Relaxed structures: Fm-3m NaBr(100) on P-43m Cu3TaTe4(100)

4 cells of NaBr(100) on 2 of Cu3TaTe4(100), with [001] along [001]; the film is strained by +0.3% and +0.3% in the plane and +0.1% along its normal. The learned potential PET-MAD placed the film on the substrate, for up to three pairs of terminations. DFT then relaxed up to 6 Å on each side of the interface, with the rest of the substrate held and the rest of the film rigid, and the same atoms of each slab alone.

The interface (28 Br, 24 Cu, 28 Na, 8 Ta and 32 Te atoms), relaxed in r2SCAN+rVV10:
120
Lattice="0 5.9073 0 -11.8146 0 0 0 0 56" pbc="T T F"
Cu -2.958 2.953 6.642
Te -10.353 1.448 7.664
Te -4.544 1.391 7.714
Te -7.371 4.463 7.67
Te -1.373 4.515 7.714
Cu -11.797 2.9 9.231
Ta -8.864 2.954 9.206
Cu -5.928 3.001 9.233
Cu -8.869 5.906 9.221
Cu -2.961 5.907 9.233
Ta -2.958 2.953 9.272
Te -7.33 1.423 10.759
Te -1.429 1.41 10.772
Te -10.402 4.48 10.763
Te -4.487 4.492 10.776
Cu -8.861 2.954 12.182
Cu -2.954 2.954 12.182
Te -10.391 1.424 13.606
Te -4.484 1.424 13.606
Te -7.331 4.484 13.606
Te -1.424 4.484 13.606
Cu -8.861 0 15.135
Cu -2.954 0 15.135
Ta -8.861 2.954 15.135
Cu -5.907 2.954 15.135
Ta -2.954 2.954 15.135
Cu 0 2.954 15.135
Te -7.331 1.424 16.665
Te -1.424 1.424 16.665
Te -10.391 4.484 16.665
Te -4.484 4.484 16.665
Cu -8.861 2.954 18.089
Cu -2.954 2.954 18.089
Te -10.391 1.424 19.513
Te -4.484 1.424 19.513
Te -7.331 4.484 19.513
Te -1.424 4.484 19.513
Cu -8.861 0 21.043
Cu -2.954 0 21.043
Ta -8.861 2.954 21.043
Cu -5.907 2.954 21.043
Ta -2.954 2.954 21.043
Cu 0 2.954 21.043
Te -7.331 1.424 22.573
Te -1.424 1.424 22.573
Te -10.391 4.484 22.573
Te -4.484 4.484 22.573
Cu -8.861 2.954 23.996
Cu -2.954 2.954 23.996
Te -10.385 1.424 25.41
Te -4.493 1.429 25.403
Te -7.341 4.488 25.411
Te -1.42 4.484 25.403
Cu -8.863 0.003 26.943
Cu -2.956 0.003 26.923
Cu -0.016 2.931 26.93
Ta -8.864 2.957 26.939
Cu -5.896 2.982 26.931
Ta -2.957 2.957 26.942
Te -7.3 1.411 28.449
Te -10.431 4.505 28.447
Te -1.45 1.434 28.454
Te -4.463 4.479 28.455
Cu -8.866 2.958 29.72
Br -10.236 1.63 31.517
Br -7.503 4.291 31.518
Na -1.54 1.551 31.616
Na -4.385 4.37 31.617
Na -7.269 1.302 31.74
Br -4.45 1.429 31.674
Br -1.476 4.493 31.674
Na -10.471 4.618 31.738
Br -7.408 1.437 34.604
Na -10.344 1.539 34.561
Na -4.42 1.466 34.558
Br -1.455 1.505 34.582
Na -7.407 4.382 34.561
Br -4.481 4.418 34.582
Br -10.342 4.485 34.603
Na -1.515 4.458 34.557
Br -10.353 1.484 37.524
Na -7.399 1.484 37.524
Br -4.446 1.484 37.524
Na -1.492 1.484 37.524
Na -10.353 4.438 37.524
Br -7.399 4.438 37.524
Na -4.446 4.438 37.524
Br -1.492 4.438 37.524
Na -10.353 1.484 40.473
Br -7.399 1.484 40.473
Na -4.446 1.484 40.473
Br -1.492 1.484 40.473
Br -10.353 4.438 40.473
Na -7.399 4.438 40.473
Br -4.446 4.438 40.473
Na -1.492 4.438 40.473
Br -10.353 1.484 43.421
Na -7.399 1.484 43.421
Br -4.446 1.484 43.421
Na -1.492 1.484 43.421
Na -10.353 4.438 43.421
Br -7.399 4.438 43.421
Na -4.446 4.438 43.421
Br -1.492 4.438 43.421
Na -10.341 1.49 46.389
Br -7.397 1.484 46.353
Na -4.434 1.49 46.389
Br -1.489 1.484 46.353
Br -10.35 4.437 46.353
Na -7.388 4.443 46.389
Br -4.443 4.437 46.353
Na -1.481 4.443 46.389
Na -7.394 1.485 49.249
Na -1.487 1.485 49.249
Na -10.348 4.438 49.249
Na -4.441 4.438 49.249
Br -10.349 1.482 49.378
Br -4.441 1.482 49.378
Br -7.395 4.436 49.378
Br -1.488 4.436 49.378

The strained slab of Fm-3m NaBr(100) alone (28 Br and 28 Na atoms), relaxed in r2SCAN+rVV10:
56
Lattice="0 5.9073 0 -11.8146 0 0 0 0 32" pbc="T T F"
Br -10.351 1.486 7.1
Br -4.441 1.485 7.096
Br -7.398 4.436 7.102
Br -1.494 4.436 7.097
Na -7.393 1.478 7.227
Na -1.486 1.484 7.232
Na -10.354 4.446 7.227
Na -4.446 4.44 7.232
Na -10.356 1.485 10.076
Br -7.402 1.486 10.118
Na -4.449 1.486 10.078
Br -1.498 1.483 10.12
Br -10.357 4.437 10.118
Na -7.402 4.439 10.078
Br -4.446 4.44 10.121
Na -1.494 4.436 10.08
Br -10.359 1.485 13.05
Na -7.406 1.485 13.05
Br -4.452 1.485 13.05
Na -1.498 1.485 13.05
Na -10.359 4.439 13.05
Br -7.406 4.439 13.05
Na -4.452 4.439 13.05
Br -1.498 4.439 13.05
Na -10.359 1.485 15.998
Br -7.406 1.485 15.998
Na -4.452 1.485 15.998
Br -1.498 1.485 15.998
Br -10.359 4.439 15.998
Na -7.406 4.439 15.998
Br -4.452 4.439 15.998
Na -1.498 4.439 15.998
Br -10.359 1.485 18.947
Na -7.406 1.485 18.947
Br -4.452 1.485 18.947
Na -1.498 1.485 18.947
Na -10.359 4.439 18.947
Br -7.406 4.439 18.947
Na -4.452 4.439 18.947
Br -1.498 4.439 18.947
Na -10.348 1.49 21.915
Br -7.403 1.484 21.879
Na -4.441 1.49 21.915
Br -1.496 1.484 21.879
Br -10.357 4.438 21.879
Na -7.394 4.444 21.915
Br -4.449 4.438 21.879
Na -1.487 4.444 21.915
Na -7.401 1.486 24.775
Na -1.494 1.486 24.775
Na -10.354 4.439 24.775
Na -4.447 4.439 24.775
Br -10.355 1.483 24.904
Br -4.448 1.483 24.904
Br -7.401 4.437 24.904
Br -1.494 4.437 24.904
